Relaxed structures: P42/mnm TaO2(101) on P63/mmc CuAlO2(11-20)

2 cells of TaO2(101) on 1 of CuAlO2(11-20), with [010] along [1-100]; the film is strained by −0.8% and −1.1% in the plane and +1.1% along its normal. The learned potential PET-MAD placed the film on the substrate, for up to three pairs of terminations. DFT then relaxed up to 6 Å on each side of the interface, with the rest of the substrate held and the rest of the film rigid, and the same atoms of each slab alone.

The interface (26 Al, 26 Cu, 92 O and 20 Ta atoms), relaxed in r2SCAN+rVV10:
164
Lattice="4.9078 0 0 0 11.297 0 0 0 43.2" pbc="T T F"
O 3.458 0.955 6.706
O 3.457 4.684 6.711
O 1.452 6.603 6.708
O 1.451 10.332 6.713
Cu 3.478 2.82 6.776
Cu 1.434 8.467 6.779
Al 0 5.644 6.964
Al 0.001 11.294 6.964
Al 2.454 5.647 8.044
Al 2.454 11.295 8.043
O 0.875 0.986 8.196
Cu 0.852 2.822 8.248
O 0.873 4.658 8.2
O 4.035 6.635 8.197
Cu 4.055 8.471 8.248
O 4.035 10.308 8.198
Al 4.907 -0.001 9.641
O 3.286 0.959 9.575
Cu 3.289 2.823 9.586
O 3.285 4.687 9.577
Al 4.907 5.649 9.642
O 1.622 6.607 9.576
Cu 1.621 8.473 9.586
O 1.622 10.338 9.576
Al 2.454 0 10.991
O 0.822 0.966 11.024
Cu 0.823 2.824 11.024
O 0.821 4.681 11.025
Al 2.454 5.649 10.991
O 4.088 6.616 11.025
Cu 4.088 8.473 11.024
O 4.087 10.33 11.024
Al 0 0 12.434
O 3.272 0.963 12.434
Cu 3.272 2.824 12.434
O 3.272 4.686 12.434
Al 0 5.649 12.434
O 1.636 6.611 12.434
Cu 1.636 8.473 12.434
O 1.636 10.334 12.434
Al 2.454 0 13.851
O 0.818 0.963 13.851
Cu 0.818 2.824 13.851
O 0.818 4.686 13.851
Al 2.454 5.649 13.851
O 4.09 6.611 13.851
Cu 4.09 8.473 13.851
O 4.09 10.334 13.851
Al 0 0 15.268
O 3.272 0.963 15.268
Cu 3.272 2.824 15.268
O 3.272 4.686 15.268
Al 0 5.649 15.268
O 1.636 6.611 15.268
Cu 1.636 8.473 15.268
O 1.636 10.334 15.268
Al 2.454 0 16.685
O 0.818 0.963 16.685
Cu 0.818 2.824 16.685
O 0.818 4.686 16.685
Al 2.454 5.649 16.685
O 4.09 6.611 16.685
Cu 4.09 8.473 16.685
O 4.09 10.334 16.685
Al 0 0 18.101
O 3.272 0.963 18.101
Cu 3.272 2.824 18.101
O 3.272 4.686 18.101
Al 0 5.649 18.101
O 1.636 6.611 18.101
Cu 1.636 8.473 18.101
O 1.636 10.334 18.101
Al 2.465 0 19.545
O 0.831 0.958 19.527
Cu 0.819 2.819 19.498
O 0.807 4.682 19.499
Al 2.442 5.654 19.508
O 4.077 6.621 19.497
Cu 4.093 8.482 19.545
O 4.101 10.34 19.545
Cu 3.269 2.838 20.915
O 3.248 4.694 20.932
Al 4.887 5.671 20.888
O 1.616 6.631 20.905
Cu 1.647 8.489 20.942
Al 0.024 0.001 20.971
O 3.296 0.984 20.955
O 1.669 10.342 21.006
Cu 0.835 2.836 22.214
O 0.874 1.012 22.331
O 0.788 4.657 22.265
Al 2.417 5.697 22.339
O 4.067 6.626 22.294
Al 2.506 0.048 22.429
Cu 4.133 8.528 22.421
O 4.142 10.42 22.446
Al 4.875 5.573 23.632
Cu 3.174 2.991 23.684
O 1.478 6.567 23.658
Al 0.077 0.247 23.839
O 3.332 1.157 23.809
O 3.219 4.84 23.844
O 1.707 10.582 23.984
Cu 2.502 8.254 24.211
O 0.874 1.658 25.015
O 0.623 4.678 25.131
O 4.298 10.607 25.23
Ta 2.476 0.219 25.593
Ta 2.131 6.045 25.611
O 0.904 7.701 25.656
Ta 4.742 3.075 26
Ta 4.255 8.655 25.982
O 3.524 1.573 26.522
O 3.121 4.287 26.46
O 2.618 9.822 26.649
O 3.49 6.931 26.717
O 1.212 0.442 27.224
O 1.19 5.97 27.566
O 0.772 3.144 27.65
O 0.405 9.04 27.974
Ta 4.655 7.168 28.328
Ta 4.705 1.33 28.407
Ta 2.276 4.295 28.409
Ta 1.809 10.276 28.416
O 3.36 2.671 29.046
O 2.964 8.445 29.042
O 3.659 5.496 29.089
O 3.406 11.169 29.152
O 1.248 4.609 30.138
O 0.811 1.752 30.168
O 0.76 7.357 30.2
O 1.239 10.099 30.4
Ta 4.707 0.071 30.805
Ta 2.253 2.9 30.799
Ta 4.707 5.72 30.805
Ta 2.253 8.549 30.799
O 3.179 1.228 31.576
O 3.777 4.051 31.574
O 3.179 6.877 31.576
O 3.777 9.699 31.574
O 0.761 0.034 32.577
O 1.288 2.861 32.569
O 0.761 5.682 32.577
O 1.288 8.509 32.569
Ta 4.813 3.945 33.449
Ta 4.813 9.593 33.449
Ta 2.149 1.126 33.45
Ta 2.149 6.774 33.45
O 3.598 2.387 33.94
O 3.357 5.207 33.942
O 3.598 8.035 33.94
O 3.357 10.856 33.942
O 1.178 1.323 35.315
O 0.885 4.149 35.296
O 1.178 6.972 35.315
O 0.885 9.798 35.296
Ta 4.534 2.585 35.714
Ta 2.438 5.414 35.716
Ta 4.534 8.234 35.714
Ta 2.438 11.062 35.716
O 3.622 0.95 36.524
O 3.359 3.778 36.523
O 3.622 6.599 36.524
O 3.359 9.427 36.523

The strained slab of P42/mnm TaO2(101) alone (40 O and 20 Ta atoms), relaxed in r2SCAN+rVV10:
60
Lattice="4.9078 0 0 0 11.297 0 0 0 25.6" pbc="T T F"
O 0.529 2.201 6.954
O 0.803 7.718 6.998
O 0.447 4.91 7.568
O 0.472 10.561 7.595
Ta 1.331 0.853 7.999
Ta 4.364 3.254 8.245
Ta 1.458 6.329 8.175
Ta 4.584 8.748 8.172
O 3.079 1.63 8.581
O 3.2 7.243 8.593
O 2.977 10.009 8.602
O 2.875 4.436 8.766
O 0.525 3.422 9.925
O 0.677 8.999 9.937
O 1.162 0.393 10.002
O 1.102 6.037 10.081
Ta 4.495 1.613 10.278
Ta 4.509 7.308 10.303
Ta 2.239 10.118 10.3
Ta 2.107 4.336 10.703
O 3.04 2.579 11.224
O 3.524 5.649 11.275
O 3.016 8.46 11.265
O 3.625 11.153 11.256
O 0.531 1.67 12.314
O 1.004 4.547 12.444
O 0.534 7.368 12.351
O 1.153 10.156 12.367
Ta 4.513 0.089 13.003
Ta 2.059 2.918 12.997
Ta 4.513 5.737 13.003
Ta 2.059 8.566 12.997
O 2.984 1.246 13.774
O 3.582 4.069 13.772
O 2.984 6.895 13.774
O 3.582 9.717 13.772
O 0.567 0.051 14.775
O 1.093 2.879 14.767
O 0.567 5.7 14.775
O 1.093 8.527 14.767
Ta 1.954 1.144 15.648
Ta 4.618 3.962 15.647
Ta 1.954 6.792 15.648
Ta 4.618 9.611 15.647
O 3.404 2.405 16.138
O 3.162 5.225 16.14
O 3.404 8.053 16.138
O 3.162 10.873 16.14
O 0.984 1.341 17.513
O 0.691 4.167 17.494
O 0.984 6.989 17.513
O 0.691 9.816 17.494
Ta 4.339 2.603 17.912
Ta 2.243 5.432 17.914
Ta 4.339 8.252 17.912
Ta 2.243 11.08 17.914
O 3.427 0.968 18.722
O 3.164 3.796 18.72
O 3.427 6.617 18.722
O 3.164 9.445 18.72
